Relaxed structures from a DFT study of Zr on Mo's site beside a vacancy of Te in free-standing monolayer 2H-MoTe2

They can include metastable forms and reference structures, such as a clean host or a free molecule. Learned potentials proposed many of the starting structures, and made any amorphous part.

A slab (Mo35Te71Zr, charge -1, net moment 3 μB), relaxed in HSE06:
107
Lattice="21.0747 0 0 -10.5374 18.2512 0 0 0 20" pbc="T T F"
Te 3.587 1.993 8.145
Te -1.785 5.195 8.08
Te 1.783 5.155 8.133
Te -8.708 17.164 8.131
Te 17.493 1.985 8.156
Te 0.004 2.155 8.18
Te -3.527 8.151 8.244
Te 3.525 8.151 8.233
Te 5.217 17.207 8.243
Te 8.714 17.185 8.197
Te 7.054 2.022 8.251
Te 10.535 2.025 8.281
Te 14.024 2.022 8.252
Te 5.266 5.068 8.276
Te 8.784 5.071 8.27
Te 12.287 5.07 8.273
Te 15.801 5.079 8.252
Te 0.005 8.148 8.252
Te 7.027 8.116 8.276
Te 10.534 8.112 8.288
Te 14.042 8.12 8.272
Te -5.265 11.158 8.281
Te -1.755 11.172 8.26
Te 1.758 11.172 8.263
Te 5.266 11.154 8.279
Te 8.781 11.154 8.288
Te 12.292 11.151 8.286
Te -7.013 14.173 8.277
Te -3.502 14.19 8.27
Te 0 14.195 8.278
Te 3.504 14.188 8.273
Te 7.013 14.174 8.276
Te 10.544 14.198 8.29
Te -5.236 17.223 8.271
Te -1.741 17.227 8.262
Te 1.742 17.228 8.267
Mo 19.193 3.206 9.831
Mo 1.891 3.115 9.86
Mo 3.515 0.01 10.007
Mo 7.063 0.005 10.047
Mo 5.261 2.989 10.018
Mo 15.816 3.023 10.008
Mo -3.48 6.103 10.001
Mo -0.018 6.061 9.97
Mo 3.474 6.133 10.008
Mo 14.05 6.088 10.048
Mo -1.767 9.145 10.036
Mo 1.779 9.143 10.037
Zr -10.448 18.249 9.995
Mo 3.497 18.247 10.046
Mo 6.961 18.228 10.011
Mo 8.776 3.048 10.06
Mo 12.298 3.041 10.058
Mo 7.033 6.085 10.052
Mo 10.535 6.077 10.066
Mo -5.269 9.124 10.058
Mo 5.259 9.122 10.059
Mo 8.776 9.126 10.071
Mo 12.295 9.123 10.07
Mo -7.018 12.154 10.07
Mo -3.499 12.17 10.063
Mo 0 12.164 10.059
Mo 3.505 12.169 10.064
Mo 7.012 12.157 10.071
Mo 10.54 12.166 10.073
Mo -8.758 15.201 10.056
Mo -5.253 15.191 10.057
Mo -1.754 15.21 10.063
Mo 1.757 15.208 10.063
Mo 5.253 15.207 10.058
Mo 8.765 15.184 10.056
Mo 0 18.24 10.061
Te 17.656 2.029 11.749
Te 3.431 2.022 11.786
Te 7.007 2.028 11.836
Te 10.537 2.028 11.841
Te 14.078 2.032 11.826
Te -1.727 5.033 11.784
Te 1.727 5.019 11.755
Te 5.226 5.051 11.779
Te 12.304 5.068 11.845
Te 15.844 5.059 11.789
Te -3.499 8.097 11.823
Te 0.003 8.08 11.779
Te 3.499 8.104 11.84
Te 7.013 8.102 11.848
Te 14.057 8.103 11.849
Te -5.257 11.147 11.85
Te -1.75 11.145 11.848
Te 1.752 11.146 11.846
Te -7.014 14.19 11.847
Te 0 14.192 11.846
Te 7.016 14.191 11.849
Te 10.545 14.216 11.838
Te 1.756 17.238 11.848
Te 5.249 17.24 11.836
Te -5.268 17.255 11.805
Te 8.771 5.068 11.852
Te 10.534 8.106 11.853
Te 5.258 11.144 11.852
Te 8.778 11.154 11.858
Te 12.296 11.151 11.859
Te -3.507 14.195 11.854
Te 3.509 14.193 11.852
Te -8.703 17.228 11.92
Te -1.753 17.236 11.853
Te 8.725 17.24 11.854

A slab (Mo35Te71Zr, charge -1, net moment 1 μB), relaxed in HSE06:
107
Lattice="21.0747 0 0 -10.5374 18.2512 0 0 0 20" pbc="T T F"
Te 0.008 2.149 8.062
Te -1.777 5.162 8.119
Te 3.53 2.021 8.221
Te 17.553 2 8.235
Te 1.787 5.126 8.172
Te -8.732 17.177 8.187
Te 8.726 17.19 8.245
Te 7.033 2.029 8.301
Te 10.535 2.028 8.323
Te 14.046 2.024 8.302
Te 5.271 5.07 8.303
Te 8.783 5.069 8.321
Te 12.294 5.067 8.323
Te 15.807 5.073 8.283
Te -3.523 8.135 8.287
Te 0.008 8.148 8.272
Te 3.527 8.135 8.281
Te 7.029 8.112 8.321
Te 10.537 8.108 8.329
Te 14.046 8.114 8.315
Te 5.266 11.149 8.316
Te 8.782 11.15 8.331
Te 12.294 11.147 8.329
Te -5.266 11.155 8.315
Te -1.757 11.171 8.296
Te 1.759 11.17 8.3
Te -7.02 14.179 8.32
Te -3.509 14.195 8.311
Te -0.002 14.198 8.313
Te 3.506 14.188 8.314
Te 7.016 14.173 8.319
Te 10.544 14.189 8.319
Te -5.25 17.232 8.301
Te -1.749 17.234 8.307
Te 1.744 17.233 8.312
Te 5.22 17.207 8.271
Mo 1.735 3.103 9.902
Mo -1.717 3.188 9.872
Mo 3.506 0.01 10.043
Zr 0.075 0.102 10.029
Mo -3.477 6.075 10.041
Mo -0.01 6.056 9.989
Mo 6.962 18.208 10.047
Mo 7.041 0.004 10.088
Mo 5.244 3.025 10.062
Mo 8.774 3.043 10.104
Mo 12.304 3.035 10.102
Mo 15.837 3.043 10.052
Mo 3.483 6.102 10.051
Mo 7.022 6.082 10.098
Mo 10.539 6.079 10.112
Mo 14.068 6.082 10.093
Mo -5.266 9.122 10.096
Mo -1.757 9.135 10.067
Mo 1.771 9.134 10.071
Mo 5.261 9.12 10.1
Mo 8.78 9.12 10.115
Mo 12.296 9.116 10.113
Mo -7.014 12.153 10.109
Mo -3.504 12.167 10.099
Mo -0.001 12.166 10.093
Mo 3.508 12.164 10.101
Mo 7.009 12.153 10.11
Mo 10.54 12.167 10.113
Mo -5.26 15.206 10.095
Mo -1.756 15.21 10.1
Mo 1.753 15.206 10.101
Mo 5.255 15.215 10.096
Mo 8.778 15.176 10.093
Mo 12.297 15.197 10.094
Mo -0.002 18.248 10.103
Mo 3.513 18.242 10.088
Te 3.367 2.043 11.789
Te 17.726 2.035 11.752
Te -1.69 5.021 11.817
Te 1.695 5.009 11.791
Te 5.226 5.056 11.846
Te 15.857 5.056 11.848
Te 0.005 8.07 11.812
Te 6.986 2.031 11.874
Te 10.538 2.028 11.887
Te 14.099 2.031 11.864
Te 8.77 5.066 11.893
Te 12.312 5.064 11.886
Te -3.489 8.084 11.852
Te 3.493 8.092 11.87
Te 7.013 8.102 11.891
Te 10.538 8.105 11.9
Te 14.064 8.101 11.89
Te -5.255 11.144 11.89
Te -1.751 11.14 11.878
Te 1.75 11.141 11.878
Te 5.256 11.142 11.894
Te 12.299 11.15 11.898
Te 8.778 11.153 11.897
Te -7.021 14.197 11.88
Te -3.513 14.197 11.887
Te -0.003 14.191 11.884
Te 3.509 14.192 11.887
Te 7.019 14.192 11.884
Te 10.544 14.211 11.887
Te -8.729 17.244 11.938
Te -1.762 17.239 11.888
Te 1.758 17.239 11.884
Te 5.256 17.24 11.886
Te 8.739 17.242 11.878
Te -5.286 17.264 11.852

A slab (Mo35Te71Zr, charge -2), relaxed in r2SCAN+rVV10:
107
Lattice="21.2375 0 0 -10.6187 18.3922 0 0 0 20" pbc="T T F"
Te 0 2.146 7.994
Te -1.794 5.134 8.248
Te 1.794 5.135 8.247
Te 3.504 2.063 8.319
Te 17.732 2.062 8.319
Te 0 8.212 8.321
Te -8.815 17.325 8.282
Te 8.814 17.326 8.282
Te 7.072 2.05 8.388
Te 10.619 2.05 8.415
Te 14.165 2.05 8.388
Te 5.312 5.112 8.369
Te 8.849 5.11 8.418
Te 12.388 5.11 8.419
Te 15.925 5.112 8.37
Te -3.548 8.186 8.36
Te 3.548 8.187 8.36
Te 7.082 8.176 8.409
Te 10.619 8.173 8.426
Te 14.155 8.176 8.41
Te -5.305 11.238 8.395
Te 5.305 11.239 8.395
Te 8.848 11.238 8.416
Te 12.389 11.238 8.416
Te -1.772 11.258 8.371
Te 1.771 11.258 8.371
Te -7.067 14.288 8.384
Te -3.535 14.308 8.388
Te 0 14.315 8.386
Te 3.534 14.308 8.388
Te 7.066 14.288 8.384
Te 10.619 14.304 8.397
Te -5.29 17.368 8.359
Te -1.764 17.375 8.39
Te 1.763 17.375 8.39
Te 5.29 17.368 8.359
Mo -1.6 3.096 9.968
Mo 1.599 3.098 9.967
Mo 0 6.117 10.045
Mo 3.542 0.008 10.106
Mo 17.695 0.008 10.107
Zr 0 0.211 10.069
Mo 5.267 3.073 10.144
Mo 15.97 3.072 10.145
Mo -3.514 6.126 10.129
Mo 3.514 6.127 10.128
Mo -1.767 9.199 10.143
Mo 1.767 9.199 10.142
Mo 7.079 0 10.173
Mo 14.157 0 10.173
Mo 8.833 3.062 10.201
Mo 12.404 3.062 10.201
Mo 7.062 6.129 10.193
Mo 10.619 6.129 10.216
Mo 14.175 6.129 10.194
Mo -5.293 9.192 10.186
Mo 5.293 9.193 10.185
Mo 8.844 9.195 10.212
Mo 12.393 9.195 10.212
Mo -7.061 12.257 10.195
Mo -3.531 12.263 10.181
Mo 0 12.264 10.17
Mo 3.531 12.263 10.181
Mo 7.06 12.257 10.195
Mo 10.619 12.265 10.201
Mo -8.828 15.307 10.164
Mo -5.304 15.333 10.173
Mo -1.767 15.33 10.183
Mo 1.767 15.33 10.183
Mo 5.303 15.332 10.173
Mo 8.828 15.307 10.164
Mo 0 18.389 10.194
Te 3.325 2.07 11.835
Te 17.911 2.069 11.837
Te -1.678 5.022 11.864
Te 1.679 5.023 11.864
Te -3.503 8.142 11.947
Te 0 8.121 11.896
Te 3.503 8.143 11.947
Te -5.344 17.402 11.942
Te 5.343 17.402 11.943
Te 7.014 2.046 11.963
Te 10.618 2.042 11.987
Te 14.223 2.046 11.964
Te 5.252 5.094 11.951
Te 8.828 5.103 11.994
Te 12.409 5.103 11.995
Te 15.985 5.094 11.952
Te 7.056 8.17 11.989
Te 10.618 8.176 12.006
Te 14.181 8.17 11.99
Te -5.291 11.234 11.982
Te -1.761 11.223 11.958
Te 1.761 11.223 11.958
Te 5.29 11.234 11.982
Te 8.841 11.253 11.994
Te 12.396 11.253 11.994
Te -7.075 14.318 11.973
Te -3.543 14.313 11.972
Te 0 14.302 11.972
Te 3.542 14.312 11.972
Te 7.075 14.318 11.973
Te 10.618 14.342 11.962
Te -8.835 17.406 11.958
Te -1.782 17.375 11.977
Te 1.781 17.374 11.978
Te 8.835 17.406 11.958

A slab (Mo35Te71Zr, charge -2, net moment 2 μB), relaxed in r2SCAN+rVV10:
107
Lattice="21.2375 0 0 -10.6187 18.3922 0 0 0 20" pbc="T T F"
Te 3.603 2.021 8.129
Te 17.633 2.021 8.13
Te -0.001 2.155 8.129
Te -1.798 5.18 8.124
Te 1.796 5.18 8.125
Te 7.1 2.04 8.245
Te 14.135 2.04 8.245
Te -3.55 8.205 8.23
Te -0.001 8.2 8.237
Te 3.548 8.205 8.23
Te -8.791 17.313 8.151
Te 8.789 17.314 8.152
Te -1.758 17.361 8.25
Te 10.618 2.041 8.277
Te 5.31 5.111 8.259
Te 8.852 5.111 8.266
Te 12.383 5.111 8.266
Te 15.926 5.11 8.26
Te 7.081 8.182 8.27
Te 10.618 8.18 8.288
Te 14.155 8.181 8.27
Te -5.305 11.242 8.274
Te 5.303 11.242 8.274
Te 8.848 11.248 8.278
Te 12.387 11.248 8.279
Te -1.77 11.252 8.25
Te 1.767 11.252 8.25
Te -7.06 14.283 8.251
Te -3.528 14.299 8.257
Te -0.001 14.303 8.266
Te 3.526 14.299 8.257
Te 7.057 14.283 8.252
Te 10.617 14.328 8.3
Te -5.281 17.355 8.253
Te 1.756 17.361 8.25
Te 5.279 17.355 8.254
Mo 1.872 3.115 9.848
Mo 19.363 3.116 9.848
Zr 0 0.037 9.982
Mo 3.55 0.025 9.993
Mo 7.11 0 10.041
Mo 14.125 0 10.041
Mo 17.685 0.025 9.994
Mo 5.292 3.027 10.013
Mo 15.943 3.026 10.013
Mo -0.001 6.108 9.967
Mo -3.509 6.163 10.006
Mo 3.508 6.164 10.006
Mo -1.783 9.208 10.034
Mo 1.781 9.208 10.034
Mo -8.788 15.322 10.048
Mo -5.296 15.305 10.049
Mo 5.293 15.305 10.049
Mo 8.786 15.322 10.049
Mo 8.84 3.07 10.058
Mo 12.395 3.07 10.059
Mo 7.084 6.133 10.052
Mo 10.617 6.124 10.068
Mo 14.151 6.133 10.053
Mo -5.299 9.191 10.057
Mo 5.297 9.191 10.057
Mo 8.839 9.204 10.071
Mo 12.396 9.204 10.072
Mo -7.069 12.261 10.066
Mo -3.524 12.264 10.058
Mo -0.001 12.254 10.053
Mo 3.522 12.265 10.058
Mo 7.067 12.26 10.067
Mo 10.617 12.261 10.071
Mo -1.77 15.328 10.055
Mo 1.768 15.328 10.056
Mo -0.001 18.374 10.057
Te 3.439 2.041 11.78
Te 7.05 2.042 11.833
Te 10.618 2.039 11.841
Te 14.185 2.042 11.834
Te 17.796 2.041 11.781
Te -1.738 5.037 11.751
Te 1.736 5.037 11.75
Te 5.268 5.091 11.792
Te 15.968 5.091 11.792
Te -0.001 8.134 11.786
Te -3.522 8.159 11.839
Te 3.519 8.159 11.839
Te -1.764 11.228 11.848
Te 1.761 11.228 11.848
Te -0.001 14.301 11.843
Te 10.618 14.353 11.817
Te -5.319 17.389 11.803
Te 5.317 17.389 11.803
Te 8.837 5.106 11.857
Te 12.398 5.106 11.857
Te 7.065 8.168 11.854
Te 10.618 8.176 11.856
Te 14.171 8.168 11.854
Te -5.296 11.235 11.85
Te 5.294 11.235 11.85
Te 8.844 11.251 11.864
Te 12.391 11.252 11.864
Te -7.061 14.305 11.86
Te -3.534 14.306 11.853
Te 3.532 14.306 11.854
Te 7.059 14.305 11.86
Te -8.795 17.384 11.875
Te -1.772 17.368 11.853
Te 1.77 17.368 11.853
Te 8.793 17.384 11.876

A slab (Mo35Te71Zr, charge -2), relaxed in HSE06:
107
Lattice="21.0747 0 0 -10.5374 18.2512 0 0 0 20" pbc="T T F"
Te 0 2.134 8.021
Te 3.476 2.048 8.329
Te 17.599 2.048 8.33
Te -1.78 5.092 8.259
Te 1.779 5.092 8.26
Te 0 8.146 8.325
Te -8.741 17.19 8.286
Te 8.741 17.19 8.286
Te 7.016 2.034 8.386
Te 10.537 2.034 8.407
Te 14.059 2.034 8.386
Te 5.27 5.072 8.369
Te 8.78 5.07 8.408
Te 12.294 5.07 8.408
Te 15.805 5.072 8.369
Te -3.52 8.12 8.361
Te 3.519 8.12 8.362
Te 7.026 8.112 8.401
Te 10.537 8.11 8.412
Te 14.049 8.112 8.401
Te -5.264 11.15 8.388
Te -1.758 11.169 8.369
Te 1.758 11.169 8.369
Te 5.264 11.15 8.388
Te 8.779 11.151 8.406
Te 12.295 11.151 8.406
Te -7.012 14.179 8.379
Te -3.508 14.198 8.383
Te 0 14.204 8.381
Te 3.508 14.198 8.383
Te 7.012 14.178 8.38
Te 10.537 14.196 8.394
Te -5.251 17.236 8.36
Te -1.75 17.241 8.384
Te 1.751 17.242 8.385
Te 5.251 17.236 8.36
Mo -1.594 3.078 9.978
Mo 1.595 3.076 9.978
Mo 0 6.072 10.049
Mo 3.521 0.01 10.106
Mo 17.555 0.011 10.107
Zr -0.001 0.195 10.072
Mo 5.229 3.052 10.141
Mo 15.846 3.052 10.141
Mo -3.492 6.078 10.127
Mo 3.492 6.078 10.127
Mo -1.754 9.128 10.137
Mo 1.753 9.128 10.137
Mo 7.028 -0.001 10.163
Mo 14.047 0 10.163
Mo 8.768 3.04 10.186
Mo 12.308 3.04 10.186
Mo 7.01 6.081 10.18
Mo 10.537 6.082 10.196
Mo 14.065 6.082 10.18
Mo -5.255 9.121 10.173
Mo 5.254 9.121 10.173
Mo 8.777 9.123 10.192
Mo 12.298 9.123 10.192
Mo -7.006 12.16 10.18
Mo -3.505 12.167 10.168
Mo 0 12.17 10.159
Mo 3.505 12.168 10.168
Mo 7.006 12.16 10.18
Mo 10.537 12.168 10.185
Mo -8.759 15.183 10.156
Mo -5.263 15.214 10.162
Mo -1.753 15.212 10.17
Mo 1.753 15.212 10.17
Mo 5.262 15.213 10.163
Mo 8.759 15.183 10.156
Mo 0 18.248 10.179
Te 3.311 2.053 11.831
Te 17.763 2.054 11.831
Te 6.967 2.03 11.945
Te 14.108 2.03 11.946
Te -1.668 4.99 11.863
Te 1.669 4.99 11.862
Te 5.22 5.057 11.94
Te 15.854 5.058 11.939
Te -3.48 8.083 11.933
Te 0 8.064 11.886
Te 3.48 8.083 11.932
Te -1.748 11.139 11.941
Te 1.748 11.14 11.941
Te 10.538 14.225 11.943
Te -5.297 17.265 11.929
Te 5.297 17.265 11.928
Te 10.537 2.027 11.964
Te 8.764 5.065 11.971
Te 12.31 5.065 11.97
Te 7.005 8.107 11.966
Te 10.537 8.112 11.979
Te 14.069 8.107 11.966
Te -5.252 11.147 11.961
Te 5.251 11.147 11.962
Te 8.774 11.162 11.969
Te 12.3 11.163 11.969
Te -7.019 14.204 11.955
Te -3.515 14.201 11.951
Te 0 14.193 11.952
Te 3.514 14.201 11.952
Te 7.019 14.204 11.955
Te -1.766 17.24 11.957
Te 1.766 17.24 11.957
Te -8.758 17.261 11.952
Te 8.758 17.261 11.952

A slab (Mo35Te71Zr, charge -2, net moment 2 μB), relaxed in HSE06:
107
Lattice="21.0747 0 0 -10.5374 18.2512 0 0 0 20" pbc="T T F"
Te 3.584 1.998 8.137
Te 17.492 1.998 8.137
Te -1.782 5.153 8.124
Te 1.783 5.153 8.124
Te -8.709 17.171 8.15
Te 8.71 17.171 8.15
Te 7.052 2.02 8.247
Te 14.023 2.02 8.247
Te 0 2.136 8.161
Te -3.522 8.149 8.232
Te 0 8.142 8.25
Te 3.522 8.149 8.232
Te 10.537 2.024 8.286
Te 5.268 5.07 8.272
Te 8.786 5.071 8.267
Te 12.289 5.071 8.267
Te 15.807 5.07 8.272
Te 7.028 8.118 8.271
Te 10.538 8.116 8.293
Te 14.047 8.118 8.271
Te -5.263 11.156 8.283
Te -1.754 11.168 8.255
Te 1.755 11.168 8.255
Te 5.263 11.156 8.282
Te 8.782 11.159 8.28
Te 12.294 11.159 8.28
Te -6.999 14.17 8.255
Te -3.498 14.188 8.262
Te 0 14.194 8.277
Te 3.499 14.188 8.262
Te 7 14.17 8.255
Te 10.538 14.219 8.314
Te -5.234 17.219 8.267
Te -1.741 17.226 8.256
Te 1.742 17.226 8.256
Te 5.234 17.219 8.267
Mo 1.881 3.115 9.852
Mo 19.194 3.115 9.852
Mo 3.528 0.02 9.998
Mo 7.065 0.001 10.042
Mo 14.01 0.001 10.042
Mo 17.547 0.02 9.998
Mo 5.261 2.993 10.012
Mo 15.814 2.993 10.011
Mo -3.474 6.128 10.004
Mo 0 6.062 9.97
Mo 3.475 6.128 10.004
Mo 7.036 6.089 10.048
Mo 14.039 6.089 10.048
Mo -1.774 9.144 10.033
Mo 1.774 9.144 10.033
Mo -8.709 15.201 10.047
Mo 5.251 15.179 10.05
Mo 8.709 15.201 10.047
Zr 10.537 18.245 9.978
Mo 8.771 3.048 10.056
Mo 12.304 3.048 10.056
Mo 10.538 6.073 10.063
Mo -5.259 9.117 10.054
Mo 5.259 9.117 10.054
Mo 8.77 9.133 10.067
Mo 12.305 9.133 10.067
Mo -7.017 12.165 10.065
Mo -3.492 12.172 10.058
Mo 0 12.158 10.053
Mo 3.493 12.172 10.058
Mo 7.018 12.165 10.064
Mo 10.538 12.159 10.067
Mo -5.25 15.179 10.05
Mo -1.758 15.211 10.057
Mo 1.758 15.211 10.056
Mo 0 18.228 10.057
Te 3.429 2.025 11.778
Te 7.003 2.026 11.83
Te 10.538 2.025 11.829
Te 14.072 2.026 11.829
Te 17.646 2.025 11.777
Te -1.729 5.014 11.754
Te 1.729 5.014 11.755
Te 5.228 5.052 11.774
Te 8.771 5.068 11.847
Te 12.304 5.068 11.847
Te 15.847 5.052 11.774
Te -3.496 8.102 11.833
Te 0 8.079 11.775
Te 3.496 8.102 11.833
Te 7.013 8.104 11.845
Te 10.538 8.112 11.841
Te 14.062 8.104 11.845
Te -5.255 11.147 11.838
Te -1.749 11.144 11.843
Te 1.75 11.144 11.843
Te 5.256 11.147 11.838
Te -3.504 14.194 11.849
Te 0 14.191 11.835
Te 3.505 14.194 11.849
Te 10.538 14.24 11.8
Te -1.755 17.234 11.849
Te 1.755 17.234 11.849
Te -5.27 17.251 11.795
Te 5.27 17.251 11.795
Te 8.778 11.161 11.855
Te 12.297 11.161 11.855
Te -7.003 14.19 11.855
Te 7.003 14.19 11.855
Te -8.717 17.238 11.876
Te 8.717 17.238 11.876

A slab (Mo35Te71Zr, charge -2), relaxed in HSE06:
107
Lattice="21.0747 0 0 -10.5374 18.2512 0 0 0 20" pbc="T T F"
Te 0 2.133 8.055
Te -1.78 5.115 8.218
Te 1.779 5.115 8.217
Te 3.511 2.026 8.273
Te 7.027 2.026 8.349
Te 14.049 2.026 8.35
Te 17.565 2.026 8.276
Te 5.27 5.07 8.343
Te 15.805 5.07 8.345
Te -3.521 8.128 8.331
Te 0 8.144 8.311
Te 3.521 8.128 8.328
Te -1.757 11.167 8.342
Te 1.756 11.167 8.342
Te 7.008 14.173 8.349
Te -8.734 17.183 8.252
Te -5.243 17.224 8.335
Te 5.243 17.225 8.334
Te 8.732 17.181 8.251
Te 10.538 2.028 8.376
Te 8.782 5.067 8.373
Te 12.294 5.067 8.374
Te 7.027 8.112 8.368
Te 10.538 8.109 8.383
Te 14.048 8.111 8.37
Te -5.264 11.15 8.364
Te 5.264 11.15 8.363
Te 8.78 11.151 8.375
Te 12.295 11.151 8.376
Te -7.009 14.173 8.35
Te -3.505 14.191 8.355
Te 0 14.198 8.357
Te 3.504 14.191 8.354
Te 10.537 14.2 8.375
Te -1.747 17.233 8.353
Te 1.747 17.233 8.353
Mo -1.68 3.092 9.942
Mo 1.683 3.091 9.941
Mo 0 6.065 10.033
Mo 3.53 0.004 10.08
Mo 17.545 0.001 10.08
Zr -0.002 0.132 10.052
Mo 5.238 3.034 10.104
Mo 15.836 3.033 10.106
Mo -3.484 6.09 10.096
Mo 3.485 6.091 10.093
Mo 7.016 6.082 10.145
Mo 14.059 6.081 10.147
Mo -5.257 9.118 10.145
Mo -1.76 9.132 10.113
Mo 1.76 9.131 10.112
Mo 5.257 9.118 10.143
Mo -3.502 12.165 10.144
Mo 0 12.164 10.136
Mo 3.502 12.165 10.142
Mo -8.746 15.186 10.13
Mo -5.258 15.201 10.136
Mo -1.754 15.208 10.144
Mo 1.754 15.208 10.143
Mo 5.257 15.2 10.135
Mo 8.746 15.186 10.13
Mo -3.499 18.247 10.132
Mo 0 18.24 10.149
Mo 3.5 18.247 10.132
Mo 8.769 3.039 10.153
Mo 12.307 3.038 10.153
Mo 10.537 6.077 10.163
Mo 8.776 9.122 10.162
Mo 12.299 9.122 10.163
Mo -7.01 12.159 10.153
Mo 7.009 12.158 10.152
Mo 10.537 12.163 10.156
Te 3.348 2.043 11.817
Te 17.728 2.041 11.817
Te -1.686 4.998 11.836
Te 1.688 4.998 11.834
Te 6.975 2.026 11.914
Te 10.537 2.024 11.93
Te 14.099 2.025 11.916
Te 5.222 5.053 11.894
Te 8.765 5.063 11.939
Te 12.309 5.062 11.94
Te 15.853 5.052 11.896
Te -3.485 8.085 11.909
Te 0 8.066 11.86
Te 3.485 8.085 11.907
Te 7.008 8.103 11.936
Te 10.537 8.109 11.945
Te 14.067 8.103 11.938
Te -5.253 11.145 11.933
Te -1.749 11.138 11.92
Te 1.749 11.138 11.919
Te 5.253 11.144 11.931
Te 8.775 11.159 11.941
Te 12.299 11.16 11.942
Te -7.015 14.198 11.931
Te -3.512 14.196 11.929
Te 0 14.19 11.925
Te 3.511 14.196 11.928
Te 7.014 14.197 11.931
Te 10.537 14.226 11.908
Te -1.763 17.236 11.931
Te 1.763 17.236 11.931
Te 8.744 17.25 11.936
Te -8.746 17.252 11.935
Te -5.286 17.256 11.899
Te 5.285 17.255 11.898

A slab (Mo35Te71Zr, charge +2), relaxed in HSE06:
107
Lattice="21.0747 0 0 -10.5374 18.2512 0 0 0 20" pbc="T T F"
Te -8.686 17.204 8.041
Te 13.919 1.936 8.125
Te 1.792 5.142 8.109
Te -3.477 8.269 8.121
Te 8.653 17.164 8.13
Te 17.438 1.83 8.214
Te 10.503 2.029 8.21
Te 3.486 2.063 8.163
Te 7.005 2.057 8.223
Te 12.366 5.05 8.22
Te 5.306 5.08 8.182
Te 8.816 5.088 8.211
Te -1.637 5.255 8.195
Te 7.066 8.117 8.204
Te 10.591 8.094 8.204
Te 14.117 8.068 8.218
Te 0.025 8.214 8.188
Te 5.279 11.139 8.187
Te 8.806 11.131 8.215
Te 12.317 11.123 8.207
Te -5.262 11.175 8.208
Te -1.744 11.225 8.206
Te 1.767 11.18 8.199
Te -7.028 14.183 8.211
Te -3.534 14.224 8.206
Te -0.03 14.21 8.196
Te 3.48 14.157 8.208
Te 7.011 14.151 8.229
Te 10.557 14.18 8.213
Te 5.127 17.149 8.171
Te -1.791 17.247 8.196
Te 1.679 17.199 8.206
Te -5.284 17.269 8.221
Te 16.017 4.963 8.308
Te 3.542 8.109 8.256
Mo 7.011 0.014 9.999
Mo 3.495 0.087 10
Te -0.448 2.472 10.002
Mo 15.595 2.771 9.999
Mo 12.289 3.008 9.999
Mo 5.216 3.105 9.999
Mo 8.773 3.066 9.999
Mo 1.977 3.266 9.999
Mo 18.054 3.776 9.999
Mo 3.538 5.999 9.999
Mo 14.151 6.037 9.999
Mo 7.031 6.088 9.999
Mo 10.593 6.075 9.999
Mo 0.215 6.215 9.999
Mo -3.34 6.408 9.999
Mo -5.219 9.139 9.999
Mo 5.322 9.142 9.999
Mo 8.833 9.098 9.999
Mo 12.347 9.093 9.999
Mo -1.755 9.201 9.999
Mo 1.749 9.173 9.999
Mo 3.528 12.138 9.999
Mo 7.017 12.118 9.999
Mo -7.019 12.155 9.999
Mo -3.514 12.204 9.999
Mo 0.015 12.206 9.999
Mo 10.566 12.153 10
Mo -8.78 15.213 10
Mo -5.294 15.231 10
Mo -1.778 15.229 9.999
Mo 1.717 15.182 9.999
Mo 5.215 15.182 9.999
Mo 8.802 15.161 10
Zr 10.625 17.93 10.001
Mo 6.876 18.024 10
Mo -0.051 18.247 9.999
Mo 3.424 18.215 9.999
Te 16.017 4.963 11.69
Te 3.542 8.109 11.742
Te 17.437 1.831 11.785
Te 10.503 2.029 11.787
Te 3.486 2.064 11.836
Te 7.005 2.058 11.775
Te 12.366 5.05 11.777
Te 5.306 5.08 11.817
Te 8.816 5.088 11.787
Te -1.637 5.256 11.803
Te 7.066 8.117 11.794
Te 10.591 8.093 11.794
Te 14.118 8.068 11.78
Te 0.025 8.214 11.81
Te 5.279 11.138 11.811
Te 8.806 11.13 11.784
Te 12.317 11.123 11.792
Te -5.262 11.175 11.79
Te -1.744 11.225 11.792
Te 1.767 11.18 11.799
Te -7.028 14.183 11.788
Te -3.534 14.224 11.793
Te -0.03 14.21 11.802
Te 3.48 14.157 11.79
Te 7.011 14.151 11.77
Te 10.557 14.179 11.787
Te 5.127 17.149 11.828
Te -1.791 17.247 11.802
Te 1.679 17.199 11.791
Te -5.283 17.269 11.778
Te 13.919 1.936 11.873
Te 1.792 5.142 11.889
Te -3.477 8.269 11.877
Te 8.653 17.164 11.87
Te -8.685 17.204 11.959
